Relaxed point defects in Cd7ZnTe8 (F-43m)

Each is one defect in a periodic cell, named by the atoms that it adds and removes. Nearby atoms may have rearranged, and its site needn't be the most stable one. Unless it was free, the lattice is the bulk crystal's, which may come from another functional.

One interstitial H atom (Cd56HTe64Zn8, charge +1), relaxed in r2SCAN+rVV10:
129
Lattice="-12.9239 0 12.9239 0 12.9239 12.9239 -12.9239 12.9239 0" pbc="T T T"
Te -1.626 1.608 1.608
Te -4.843 4.846 1.623
Te -8.082 8.083 1.623
Te -11.321 11.292 1.603
Cd -0.014 3.226 3.226
Cd -9.7 12.894 3.225
Te -4.84 1.626 4.842
Te -1.624 4.845 4.844
Te -11.299 8.083 4.841
Te -8.078 11.297 4.844
Te -8.005 4.921 4.915
Te -4.914 8.011 4.911
Te -14.467 11.38 4.9
Te -11.429 14.418 4.879
Cd -12.899 6.48 6.478
Zn -6.462 6.467 6.459
Cd -0.023 6.458 6.458
Cd -16.119 9.726 6.456
Cd -9.695 9.687 6.486
Zn -12.951 12.901 6.477
Cd -6.464 12.896 6.457
Cd -19.368 12.95 6.48
Cd -16.157 16.152 6.487
Cd -9.843 15.998 6.557
Te -4.917 4.919 8.001
Te -8.011 8.011 8.006
Te -11.377 11.38 8.006
Te -14.473 14.474 8.012
Te -8.081 1.626 8.082
Te -11.301 4.846 8.079
Te -14.538 8.085 8.083
Te -1.623 8.078 8.078
Te -17.767 11.311 8.08
Te -4.845 11.301 8.077
Te -8.059 14.528 8.095
Te -11.32 17.786 8.091
Cd -16.114 6.454 9.734
Cd -9.692 6.483 9.688
Cd -19.391 9.726 9.729
Cd -12.897 9.699 9.698
Cd -6.484 9.686 9.688
Cd -16.148 12.941 9.699
Cd -9.698 12.888 9.705
Cd -12.954 16.147 9.706
Cd -6.472 16.149 9.746
Cd -19.357 16.153 9.686
Cd -16.158 19.355 9.686
Cd -9.699 19.367 9.746
Te -11.318 1.605 11.292
Te -8.078 4.845 11.295
Te -17.765 8.085 11.311
Te -4.844 8.079 11.297
Te -14.538 11.309 11.309
Te -1.62 11.305 11.302
Te -11.307 14.54 11.306
Te -14.463 4.9 11.383
Te -11.373 8.014 11.374
Te -20.948 11.378 11.378
Te -8.002 11.378 11.375
Te -17.837 14.472 11.372
Te -4.91 14.469 11.377
Te -14.474 17.843 11.376
Te -8.073 17.776 11.352
Te -11.386 20.935 11.374
Cd -9.701 3.225 12.902
Zn -12.947 6.484 12.9
Cd -6.464 6.457 12.896
Cd -16.149 9.699 12.95
Cd -9.697 9.705 12.895
Zn -19.37 12.897 12.894
Cd -12.926 12.922 12.923
Zn -6.473 12.931 12.923
Cd -0.005 12.917 12.92
Cd -16.144 16.145 12.894
Zn -12.931 19.38 12.923
Cd -16.16 22.612 12.935
Cd -9.694 22.6 12.905
Cd -19.369 6.479 12.951
Cd -9.709 16.142 12.96
Te -11.427 4.89 14.417
Te -20.974 14.412 14.409
Te -14.473 8.015 14.472
Te -8.056 8.101 14.525
Te -11.309 11.31 14.539
Te -17.84 11.379 14.469
Te -4.912 11.387 14.459
Te -14.541 14.541 14.541
Te -8.007 14.479 14.473
Te -17.758 17.784 14.525
Te -11.378 17.852 14.469
Te -14.478 20.934 14.466
Cd -9.835 6.56 16.005
Cd -19.298 15.991 15.995
Cd -12.953 9.703 16.149
Cd -16.143 12.887 16.148
Cd -9.707 12.958 16.142
Cd -12.886 16.142 16.138
Cd -16.157 6.482 16.155
Cd -19.36 9.686 16.152
Cd -6.467 9.749 16.152
Cd -6.483 16.158 16.16
Cd -16.11 19.367 16.151
Cd -9.689 19.359 16.158
Cd -12.942 22.601 16.155
Cd -16.162 25.829 16.157
Te -21.253 17.518 17.515
Te -11.319 8.097 17.785
Te -14.471 11.378 17.842
Te -8.073 11.355 17.773
Te -17.755 14.528 17.782
Te -11.375 14.478 17.841
Te -14.496 17.778 17.771
Te -17.804 20.973 17.807
H -20.25 18.461 18.486
Cd -16.157 9.686 19.362
Cd -9.7 9.75 19.375
Zn -12.93 12.933 19.374
Cd -16.108 16.154 19.368
Cd -9.686 16.158 19.363
Zn -18.998 19.785 19.785
Te -11.393 11.387 20.931
Te -14.477 14.472 20.932
Te -17.802 17.811 20.971
Te -20.974 20.977 20.973
Cd -16.158 12.931 22.612
Cd -12.939 16.153 22.605
Cd -25.836 22.611 22.611
Cd -22.616 25.826 22.606
Cd -16.162 16.154 25.836

One interstitial H atom (Cd56HTe64Zn8, charge -1), relaxed in r2SCAN+rVV10:
129
Lattice="-12.9239 0 12.9239 0 12.9239 12.9239 -12.9239 12.9239 0" pbc="T T T"
Cd -6.461 6.461 0.012
Te -1.622 1.623 1.605
Te -4.84 4.838 1.614
Te -8.086 8.085 1.617
Te -11.306 11.303 1.603
Te -4.839 1.619 4.833
Te -1.601 4.854 4.838
Te -11.3 8.083 4.833
Te -8.068 11.322 4.839
Te -8.007 4.917 4.91
Te -4.909 8.015 4.904
Te -14.461 11.388 4.918
Te -11.367 14.482 4.896
Zn -12.916 12.94 6.434
Cd -12.91 6.466 6.464
Zn -6.46 6.47 6.451
Cd -9.688 9.7 6.467
Cd -19.379 12.933 6.467
Cd -16.146 16.157 6.465
Te -4.914 4.92 7.994
Te -8.009 8.015 8.003
Te -11.375 11.392 7.99
Te -14.464 14.481 7.998
Te -8.115 14.56 8.036
Te -11.289 17.737 8.032
Te -8.082 1.621 8.082
Te -11.304 4.842 8.079
Te -14.51 8.082 8.073
Te -1.614 8.08 8.068
Te -17.764 11.335 8.073
Te -4.846 11.315 8.063
Cd -12.955 3.245 9.711
Cd -9.688 6.473 9.693
Cd -12.89 9.693 9.68
Cd -6.475 9.695 9.687
Cd -16.151 12.949 9.683
Cd -9.683 12.911 9.669
Cd -6.475 16.118 9.687
Cd -19.366 16.158 9.691
Cd -12.926 16.162 9.67
Cd -16.152 19.363 9.686
Cd -9.728 19.366 9.69
Te -11.304 1.622 11.297
Te -8.069 4.853 11.311
Te -17.767 8.08 11.345
Te -4.845 8.078 11.298
Te -14.538 11.308 11.298
Te -1.614 11.31 11.303
Te -11.305 14.541 11.296
Te -8.074 17.772 11.308
Te -14.469 4.957 11.369
Te -11.367 8.015 11.371
Te -20.896 11.391 11.38
Te -8.004 11.388 11.366
Te -17.834 14.481 11.371
Te -4.906 14.475 11.367
Te -14.46 17.844 11.366
Te -11.376 20.943 11.368
Cd -12.92 0.005 12.919
Zn -12.911 6.457 12.921
Cd -9.68 9.689 12.901
Zn -19.394 12.947 12.928
Cd -12.924 12.922 12.913
Zn -6.451 12.932 12.907
Cd -22.618 16.155 12.945
Cd -16.153 16.161 12.9
Cd -9.689 16.153 12.931
Cd -19.379 19.392 12.944
Zn -12.923 19.403 12.908
Cd -16.158 22.615 12.935
Cd -16.151 9.695 12.952
Te -4.914 11.392 14.449
Te -11.366 4.93 14.463
Te -14.459 8.015 14.468
Te -8.106 8.063 14.542
Te -11.306 11.31 14.531
Te -17.837 11.395 14.464
Te -20.929 14.488 14.472
Te -14.537 14.542 14.533
Te -8.01 14.471 14.462
Te -17.786 17.74 14.536
Te -11.381 17.843 14.451
Te -14.464 20.941 14.457
Cd -16.145 6.475 16.144
Cd -19.364 9.701 16.144
Cd -6.464 9.7 16.119
Cd -22.615 12.944 16.137
Cd -6.48 16.148 16.149
Cd -25.817 16.157 16.133
Cd -12.905 16.156 16.147
Cd -16.143 19.371 16.116
Cd -9.697 19.358 16.146
Cd -16.143 25.815 16.15
Cd -12.928 9.683 16.16
Cd -16.158 12.91 16.158
Cd -9.689 12.932 16.151
Cd -19.521 16.227 16.211
Cd -22.539 19.24 16.211
Cd -12.948 22.626 16.154
Te -11.284 8.056 17.729
Te -17.788 14.559 17.724
Te -17.796 20.969 17.729
Te -8.073 11.315 17.769
Te -14.46 11.386 17.834
Te -11.373 14.475 17.829
Te -14.529 17.771 17.767
Te -20.805 17.961 17.957
Cd -22.546 16.22 19.215
Cd -16.148 9.697 19.36
Cd -9.722 9.699 19.379
Zn -12.922 12.934 19.387
Cd -19.378 12.956 19.38
Cd -16.145 16.12 19.375
Cd -9.692 16.151 19.367
Cd -25.818 19.394 19.38
Cd -16.176 22.588 19.362
Zn -18.604 20.175 20.166
Te -11.38 11.398 20.929
Te -14.459 14.475 20.937
Te -17.82 17.738 20.945
Te -21.035 20.971 20.971
H -17.686 21.092 21.088
Cd -16.151 12.937 22.607
Cd -16.202 19.375 22.572
Cd -25.827 22.62 22.605
Cd -19.388 22.582 22.59
Cd -22.603 25.812 22.632
Cd -16.137 16.17 25.801
Cd -22.6 22.63 25.805

One interstitial Li atom (Cd56LiTe64Zn8, charge +1), relaxed in r2SCAN+rVV10:
129
Lattice="-12.9239 0 12.9239 0 12.9239 12.9239 -12.9239 12.9239 0" pbc="T T T"
Cd -0.005 0.005 0.005
Cd -6.458 6.458 0.004
Te -1.619 1.619 1.619
Te -4.847 4.848 1.616
Te -8.079 8.079 1.614
Te -11.309 11.311 1.612
Cd -12.942 9.708 3.233
Cd -6.442 9.677 3.234
Cd -9.71 12.943 3.236
Te -4.844 1.619 4.844
Te -1.617 4.847 4.846
Te -11.304 8.083 4.831
Te -8.078 11.31 4.832
Te -8.004 4.913 4.915
Te -4.911 8.006 4.912
Te -14.474 11.384 4.915
Te -11.386 14.479 4.913
Cd -16.153 9.707 6.443
Cd -3.233 9.677 6.443
Cd -9.708 16.152 6.443
Cd -6.457 0.005 6.458
Cd -12.886 6.5 6.5
Zn -6.46 6.463 6.46
Cd -0.004 6.458 6.459
Cd -9.691 9.695 6.486
Zn -12.928 12.929 6.46
Cd -6.495 12.893 6.495
Cd -16.155 16.155 6.473
Te -4.916 4.914 8.003
Te -8.009 8.01 8.008
Te -11.381 11.383 8.005
Te -14.476 14.476 8.006
Te -8.079 1.614 8.079
Te -11.306 4.834 8.081
Te -14.555 8.083 8.082
Te -1.614 8.079 8.079
Te -17.775 11.31 8.078
Te -4.832 11.311 8.078
Te -8.079 14.556 8.08
Te -11.309 17.775 8.078
Cd -12.942 3.233 9.709
Cd -16.152 6.442 9.709
Cd -9.693 6.488 9.694
Cd -12.896 9.693 9.692
Cd -6.485 9.695 9.691
Cd -16.154 12.942 9.679
Cd -9.691 12.899 9.691
Cd -3.235 12.943 9.711
Cd -19.365 16.156 9.679
Cd -12.942 16.153 9.679
Cd -16.156 19.364 9.678
Te -11.307 1.615 11.307
Te -8.082 4.833 11.306
Te -17.773 8.08 11.307
Te -4.831 8.083 11.304
Te -14.554 11.306 11.305
Te -1.613 11.311 11.309
Te -11.305 14.556 11.305
Te -8.078 17.775 11.309
Te -14.474 4.915 11.385
Te -11.379 8.011 11.379
Te -20.936 11.376 11.378
Te -8.006 11.382 11.38
Te -17.851 14.461 11.372
Te -4.913 14.479 11.386
Te -14.463 17.85 11.372
Te -11.376 20.937 11.376
Cd -16.157 16.151 12.821
Cd -9.709 3.234 12.943
Zn -12.927 6.464 12.926
Cd -6.499 6.5 12.887
Cd -16.153 9.678 12.943
Cd -9.692 9.693 12.897
Cd -3.233 9.708 12.943
Zn -19.396 12.92 12.922
Cd -12.884 12.883 12.885
Zn -6.461 12.929 12.927
Cd -9.678 16.153 12.943
Zn -12.92 19.395 12.919
Te -11.386 4.916 14.473
Te -14.476 8.006 14.475
Te -17.851 11.372 14.461
Te -4.915 11.385 14.473
Te -20.945 14.465 14.464
Te -14.538 14.539 14.538
Te -8.007 14.476 14.476
Te -17.772 17.774 14.539
Te -11.373 17.85 14.461
Te -14.466 20.943 14.464
Te -8.082 8.083 14.556
Te -11.305 11.306 14.555
Li -16.138 16.158 16.138
Cd -9.709 6.442 16.153
Cd -16.155 6.472 16.155
Cd -12.943 9.678 16.154
Cd -16.157 12.824 16.156
Cd -9.678 12.942 16.154
Cd -25.836 16.156 16.155
Cd -19.488 16.157 16.154
Cd -12.818 16.151 16.158
Cd -6.472 16.155 16.155
Cd -9.678 19.364 16.157
Cd -16.16 19.491 16.159
Cd -19.366 22.632 16.154
Cd -16.154 25.834 16.155
Te -11.308 8.08 17.773
Te -8.078 11.31 17.774
Te -17.769 14.547 17.769
Te -20.941 17.85 17.849
Te -14.538 17.775 17.77
Te -14.463 11.371 17.851
Te -11.371 14.46 17.852
Te -17.852 20.941 17.852
Zn -12.922 12.919 19.395
Cd -9.678 16.156 19.367
Zn -19.395 19.391 19.395
Cd -22.617 22.617 19.404
Cd -16.152 16.159 19.488
Te -11.379 11.377 20.935
Te -14.464 14.464 20.944
Te -17.849 17.851 20.94
Te -20.937 20.936 20.937
Cd -19.365 16.153 22.632
Cd -22.618 19.401 22.619
Cd -25.831 22.615 22.618
Cd -19.403 22.616 22.618
Cd -22.617 25.828 22.617
Cd -16.154 16.156 25.838
Cd -22.618 22.615 25.832

One interstitial Mg atom (Cd56MgTe64Zn8, charge +2), relaxed in r2SCAN+rVV10:
129
Lattice="-12.9239 0 12.9239 0 12.9239 12.9239 -12.9239 12.9239 0" pbc="T T T"
Cd -0.004 0.008 0.005
Cd -6.456 6.458 0.004
Te -1.617 1.62 1.617
Te -4.846 4.849 1.615
Te -8.079 8.082 1.608
Te -11.308 11.31 1.606
Cd -9.658 6.438 3.231
Cd -12.946 9.728 3.234
Cd -6.437 9.661 3.231
Cd -9.728 12.946 3.233
Te -4.845 1.618 4.845
Te -1.615 4.849 4.845
Te -11.298 8.09 4.812
Te -8.082 11.307 4.811
Te -7.993 4.919 4.913
Te -4.911 8.003 4.911
Te -14.47 11.395 4.914
Te -11.389 14.476 4.913
Cd -9.655 3.235 6.438
Cd -16.149 9.727 6.438
Cd -3.231 9.66 6.437
Cd -9.727 16.153 6.439
Cd -6.457 0.006 6.457
Zn -6.46 6.469 6.459
Cd -0.004 6.458 6.456
Cd -9.69 9.697 6.483
Zn -12.924 12.929 6.463
Cd -16.154 16.155 6.466
Cd -12.813 6.571 6.567
Cd -6.569 12.819 6.569
Te -4.914 4.921 7.99
Te -8.009 8.019 8.008
Te -11.372 11.384 8.006
Te -14.474 14.477 7.997
Te -8.079 1.612 8.079
Te -11.299 4.818 8.084
Te -14.569 8.089 8.083
Te -1.607 8.082 8.078
Te -17.778 11.309 8.077
Te -4.812 11.307 8.082
Te -8.085 14.577 8.084
Te -11.308 17.781 8.078
Cd -12.944 3.236 9.728
Cd -6.436 3.237 9.655
Cd -16.151 6.44 9.725
Cd -3.231 6.438 9.657
Cd -9.691 6.491 9.691
Cd -12.894 9.696 9.689
Cd -6.483 9.697 9.69
Cd -16.152 12.944 9.657
Cd -9.691 12.901 9.691
Cd -3.233 12.946 9.729
Cd -12.945 16.153 9.66
Cd -6.438 16.153 9.727
Te -11.306 1.613 11.306
Te -8.083 4.82 11.298
Te -17.777 8.082 11.305
Te -4.811 8.091 11.297
Te -14.571 11.304 11.298
Te -1.606 11.311 11.307
Te -17.863 14.451 11.349
Te -11.301 14.575 11.3
Te -8.079 17.78 11.307
Te -14.471 4.919 11.391
Te -11.375 8.018 11.375
Te -20.938 11.374 11.372
Te -8.007 11.383 11.371
Te -4.913 14.476 11.389
Te -14.448 17.866 11.352
Te -11.372 20.939 11.372
Cd -16.156 16.155 12.744
Cd -6.565 6.572 12.814
Cd -12.814 12.814 12.814
Cd -9.726 3.238 12.945
Zn -12.925 6.468 12.925
Cd -16.153 9.661 12.945
Cd -9.689 9.696 12.895
Cd -3.233 9.729 12.946
Zn -19.404 12.913 12.908
Zn -6.463 12.93 12.923
Cd -9.66 16.153 12.946
Zn -12.911 19.405 12.909
Te -17.864 11.359 14.444
Te -20.961 14.455 14.448
Te -11.354 17.867 14.446
Te -11.392 4.92 14.47
Te -14.474 8.003 14.473
Te -4.915 11.397 14.468
Te -14.538 14.546 14.538
Te -7.998 14.477 14.473
Te -17.773 17.777 14.536
Te -14.451 20.964 14.45
Te -8.083 8.09 14.568
Te -11.299 11.304 14.571
Cd -6.437 9.728 16.15
Cd -9.724 6.44 16.15
Cd -16.154 6.466 16.154
Cd -12.944 9.661 16.153
Cd -16.15 12.75 16.15
Cd -9.657 12.944 16.153
Cd -25.84 16.156 16.154
Cd -19.563 16.157 16.156
Mg -16.155 16.159 16.155
Cd -12.742 16.155 16.156
Cd -6.466 16.155 16.155
Cd -16.156 19.563 16.156
Cd -16.154 25.84 16.154
Te -11.305 8.082 17.776
Te -8.077 11.308 17.778
Te -17.769 14.543 17.769
Te -14.537 17.777 17.772
Te -14.445 11.358 17.863
Te -11.349 14.451 17.863
Te -20.958 17.867 17.863
Te -17.861 20.963 17.861
Zn -12.909 12.912 19.404
Zn -19.402 19.406 19.401
Cd -22.616 22.616 19.404
Cd -16.155 16.158 19.563
Te -11.373 11.375 20.937
Te -20.939 20.94 20.939
Te -14.449 14.454 20.961
Te -17.864 17.868 20.956
Cd -22.617 19.401 22.618
Cd -25.828 22.616 22.617
Cd -19.403 22.616 22.617
Cd -22.616 25.827 22.617
Cd -16.154 16.156 25.841
Cd -22.617 22.616 25.829

One interstitial P atom (Cd28PTe32Zn4, charge -3), relaxed in r2SCAN+rVV10:
65
Lattice="0 12.9239 0 -12.9239 0 0 0 0 12.9239" pbc="T T T"
Zn -0.167 6.302 0.143
Zn -6.29 0.177 0.28
Te -8.141 8.124 1.526
Te -11.262 11.249 1.526
Te -8.074 1.601 1.624
Te -1.62 1.613 1.607
Te -4.85 4.842 1.607
Te -11.351 4.868 1.56
Te -1.59 8.042 1.57
Te -4.871 11.312 1.624
Cd -6.48 3.217 3.215
Cd -12.901 3.252 3.199
Cd -9.701 6.52 3.229
Cd -3.213 6.488 3.198
Cd -12.862 9.697 3.239
Cd -3.25 12.905 3.21
Cd -6.53 9.66 3.26
Cd -9.724 12.86 3.256
Te -8.073 4.8 4.843
Te -1.619 4.845 4.836
Te -1.666 11.321 4.845
Te -11.422 1.59 4.863
Te -4.877 1.585 4.851
Te -4.875 7.963 4.865
Te -11.244 8.14 4.945
Te -8.175 11.214 4.946
Zn -0.321 0.197 6.247
Zn -6.277 6.142 6.247
Cd -9.724 3.187 6.53
Cd -3.243 3.22 6.451
Cd -12.917 6.471 6.466
Cd -3.273 9.661 6.528
Cd -6.5 12.881 6.486
Cd -9.695 9.691 6.943
Te -7.688 7.666 7.664
Te -11.732 11.688 7.657
Te -1.654 1.605 8.049
Te -4.866 4.804 8.045
Te -11.248 4.934 8.137
Te -1.53 8.138 8.138
Te -8.181 1.481 8.163
Te -4.978 11.205 8.165
Cd -9.648 6.947 9.62
Cd -12.439 9.738 9.626
P -9.625 9.762 9.568
Cd -12.856 3.218 9.676
Cd -6.539 3.184 9.703
Cd -3.254 6.529 9.667
Cd -6.987 9.677 9.678
Cd -9.718 12.394 9.662
Cd -3.271 12.849 9.7
Te -11.247 1.489 11.216
Te -8.152 4.932 11.222
Te -4.971 8.141 11.22
Te -1.529 11.234 11.223
Te -1.594 4.875 11.331
Te -4.886 1.575 11.401
Te -11.608 7.778 11.607
Te -7.724 11.676 11.698
Cd -9.657 9.728 12.485
Cd -9.694 3.212 12.819
Cd -3.247 9.693 12.827
Cd -3.22 3.242 12.884
Cd -6.479 6.46 12.894
Cd -0.002 12.91 12.894

One interstitial P atom (Cd28PTe32Zn4, charge -1), loosely relaxed in r2SCAN+rVV10:
65
Lattice="0 12.9239 0 -12.9239 0 0 0 0 12.9239" pbc="T T T"
Cd -0.012 0.042 0.039
Cd -9.726 3.352 0.034
Cd -6.472 6.497 0.008
Cd -3.332 9.73 0.034
Cd -9.73 9.754 0.036
Zn -6.539 12.903 0.033
Zn -0.087 6.489 0.116
Te -8.127 1.5 1.501
Te -4.818 4.86 1.582
Te -11.389 5.002 1.626
Te -8.107 8.089 1.645
Te -1.616 8.085 1.571
Te -5.003 11.373 1.613
Te -1.647 1.648 1.654
Te -11.346 11.357 1.69
Cd -6.387 3.044 3.011
Cd -12.868 3.233 3.24
Cd -3.144 6.433 3.2
Cd -3.252 12.89 3.224
Cd -9.711 0.025 3.337
Cd -6.49 9.645 3.329
Cd -0.052 9.702 3.274
Cd -9.661 6.497 3.376
Te -7.923 4.661 4.668
Te -4.839 1.606 4.852
Te -1.551 4.863 4.878
Te -4.749 8.018 4.856
Te -11.304 8.224 4.914
Te -8.127 11.272 4.945
Te -1.562 11.428 4.936
Te -11.391 1.592 4.996
Zn -6.046 6.214 6.263
Cd -3.177 3.218 6.445
Cd -6.474 0.011 6.475
Zn -0.105 0.116 6.49
Cd -9.661 3.345 6.467
Cd -12.841 6.504 6.487
Cd -3.184 9.726 6.478
Cd -9.794 9.906 6.777
Te -8.297 7.048 6.901
Te -8.108 1.63 8.095
Te -1.607 1.595 8.08
Te -4.777 4.835 8.076
Te -1.584 8.101 8.111
Te -4.865 11.296 8.092
Te -11.587 11.587 8.133
Te -11.267 4.921 8.186
P -8.676 8.729 8.732
Cd -6.57 9.676 9.63
Cd -3.303 0.045 9.721
Cd -6.489 3.264 9.695
Cd -0.019 3.306 9.684
Cd -3.188 6.494 9.738
Cd -9.729 0.048 9.767
Cd -0.036 9.755 9.784
Cd -9.753 6.739 9.863
Te -8.111 4.926 11.288
Te -4.891 8.111 11.279
Te -4.996 1.551 11.417
Te -11.352 1.699 11.366
Te -1.55 4.939 11.424
Te -8.045 11.405 11.413
Te -1.699 11.373 11.383
Te -11.552 8.092 11.574
Cd -3.237 3.219 12.868

One interstitial P atom (Cd28PTe32Zn4, charge +1), relaxed in r2SCAN+rVV10:
65
Lattice="0 12.9239 0 -12.9239 0 0 0 0 12.9239" pbc="T T T"
Zn -12.899 6.414 0.023
Cd -3.212 9.752 0.045
Te -8.133 8.091 1.434
Te -8.104 1.404 1.45
Te -4.834 4.804 1.541
Te -1.489 8.042 1.487
Te -1.651 1.573 1.627
Te -11.434 4.838 1.559
Te -11.353 11.294 1.603
Te -4.92 11.374 1.591
Cd -6.488 3.063 2.97
Cd -9.911 6.67 3.001
Cd -3.162 6.484 3.058
Cd -6.625 9.737 3.076
Cd -0.06 9.732 3.244
Cd -9.765 12.916 3.238
Cd -3.278 0.02 3.288
Cd -0.055 3.19 3.262
Te -8.194 4.861 4.422
Te -5.021 7.945 4.665
Te -4.914 1.688 4.845
Te -1.695 4.86 4.821
Te -8.11 11.298 4.837
Te -11.408 1.535 4.93
Te -11.361 8.106 4.867
Te -1.648 11.325 4.938
P -5.926 5.609 5.278
Cd -6.474 0.004 6.416
Cd -9.665 3.276 6.37
Cd -0.029 6.415 6.425
Cd -3.353 3.353 6.496
Cd -3.31 9.616 6.483
Cd -9.691 9.685 6.461
Zn -0.048 12.892 6.465
Zn -6.418 6.333 7.378
Te -1.61 1.558 7.923
Te -8.074 1.658 8.017
Te -11.297 4.838 8.03
Te -4.904 11.282 8.044
Te -11.383 11.368 7.983
Te -1.634 8.042 8.056
Te -8.096 8.062 8.198
Te -4.681 4.785 8.552
Cd -9.721 0.042 9.616
Cd -3.23 0.004 9.616
Cd -0.029 3.19 9.593
Cd -0.009 9.71 9.643
Cd -6.499 3.069 9.849
Cd -9.787 6.432 9.772
Cd -6.471 9.751 9.779
Cd -3.021 6.565 9.969
Te -11.362 1.598 11.266
Te -8.133 4.795 11.325
Te -1.638 11.31 11.264
Te -8.081 11.415 11.331
Te -4.91 1.4 11.42
Te -1.443 4.823 11.441
Te -11.47 7.996 11.361
Te -4.845 8.13 11.373
Cd -9.789 9.735 12.797
Cd -9.752 3.181 12.922
Cd -3.233 3.162 12.857
Cd -6.45 6.403 12.861
Zn -6.491 12.816 12.918
Cd -0.032 12.916 12.902

One interstitial P atom (Cd28PTe32Zn4, charge -2, atomic moments summing to 0.6 μB), relaxed in r2SCAN+rVV10:
65
Lattice="0 12.9239 0 -12.9239 0 0 0 0 12.9239" pbc="T T T"
Zn -0.102 6.471 0.115
Zn -6.476 0.111 0.23
Te -11.377 4.911 1.537
Te -8.13 1.618 1.615
Te -1.62 1.621 1.59
Te -4.856 4.838 1.584
Te -8.08 8.049 1.629
Te -1.607 8.098 1.574
Te -11.354 11.332 1.645
Te -4.922 11.348 1.594
Cd -12.889 3.24 3.191
Cd -6.475 3.199 3.184
Cd -3.19 6.458 3.159
Cd -3.233 12.894 3.187
Cd -9.748 0.009 3.315
Cd -9.691 6.438 3.26
Cd -6.466 9.661 3.276
Cd -0.017 9.721 3.303
Te -4.861 1.584 4.823
Te -1.614 4.835 4.822
Te -8.032 4.773 4.872
Te -4.815 7.96 4.857
Te -11.29 8.085 4.891
Te -8.127 11.259 4.892
Te -1.657 11.386 4.927
Te -11.458 1.598 4.951
Zn -6.153 6.092 6.195
Zn -0.32 0.23 6.43
Cd -3.236 3.21 6.427
Cd -0.004 6.443 6.475
Cd -3.262 9.675 6.53
Cd -6.477 12.91 6.474
Cd -9.724 3.206 6.553
Cd -9.657 9.628 6.666
Te -7.626 7.623 7.605
Te -11.7 11.607 7.741
Te -1.689 1.662 8.131
Te -4.844 4.782 8.06
Te -1.563 8.099 8.126
Te -4.957 11.238 8.149
Te -8.154 1.495 8.152
Te -11.253 4.945 8.155
P -9.445 9.599 9.19
Cd -9.61 6.905 9.562
Cd -6.866 9.642 9.596
Cd -12.627 9.727 9.637
Cd -9.642 12.382 9.571
Cd -6.543 3.198 9.719
Cd -12.857 3.26 9.74
Cd -3.246 6.497 9.698
Cd -3.316 12.886 9.737
Te -11.216 1.48 11.177
Te -8.17 4.941 11.216
Te -4.961 8.135 11.216
Te -1.582 11.269 11.254
Te -4.974 1.543 11.437
Te -1.56 4.931 11.392
Te -11.492 7.943 11.566
Te -7.893 11.497 11.671
Cd -9.741 3.238 12.809
Cd -3.292 9.714 12.845
Cd -12.918 0.031 12.853
Cd -3.236 3.229 12.859
Cd -6.475 6.45 12.863
Cd -9.704 9.715 12.905

One interstitial P atom (Cd28PTe32Zn4, atomic moments summing to 0.6 μB), loosely relaxed in r2SCAN+rVV10:
65
Lattice="0 12.9239 0 -12.9239 0 0 0 0 12.9239" pbc="T T T"
Zn -6.504 0.021 0.045
Cd -0.014 0.036 0.038
Cd -9.703 3.338 0.019
Cd -6.464 6.488 0.014
Cd -3.305 9.727 0.038
Cd -9.705 9.776 0.033
Zn -0.062 6.475 0.105
Te -8.106 1.524 1.523
Te -1.647 1.644 1.643
Te -4.828 4.858 1.598
Te -11.382 4.971 1.608
Te -8.1 8.096 1.628
Te -1.592 8.075 1.575
Te -4.983 11.38 1.601
Te -11.337 11.355 1.682
Cd -6.395 3.071 3.062
Cd -12.895 3.237 3.236
Cd -3.18 6.462 3.206
Cd -3.24 12.894 3.226
Cd -9.706 0.026 3.322
Cd -9.668 6.476 3.299
Cd -6.496 9.681 3.289
Cd -0.032 9.71 3.269
Te -7.923 4.727 4.721
Te -4.839 1.597 4.857
Te -1.578 4.872 4.863
Te -4.83 8.016 4.883
Te -11.286 8.171 4.894
Te -8.126 11.273 4.946
Te -1.563 11.407 4.937
Te -11.404 1.581 4.97
Zn -6.044 6.156 6.276
Cd -3.168 3.202 6.436
Cd -9.679 3.297 6.439
Cd -6.468 0.007 6.482
Zn -0.102 0.1 6.479
Cd -12.868 6.494 6.476
Cd -3.212 9.724 6.478
Cd -9.879 9.905 6.686
Te -8.297 7.05 7.103
Te -8.099 1.641 8.082
Te -1.603 1.578 8.074
Te -4.761 4.817 8.085
Te -1.585 8.108 8.092
Te -4.879 11.29 8.107
Te -11.56 11.59 8.132
Te -11.302 4.878 8.155
P -8.686 8.818 8.749
Cd -3.303 0.043 9.725
Cd -6.489 3.26 9.703
Cd -0.034 3.266 9.71
Cd -3.175 6.501 9.728
Cd -6.538 9.702 9.717
Cd -9.708 0.069 9.762
Cd -9.826 6.679 9.838
Cd -0.044 9.766 9.759
Te -8.112 4.945 11.273
Te -4.872 8.095 11.294
Te -4.979 1.571 11.413
Te -11.34 1.685 11.371
Te -1.543 4.945 11.418
Te -1.69 11.369 11.375
Te -8.031 11.45 11.434
Te -11.525 8.109 11.547
Cd -3.233 3.236 12.88
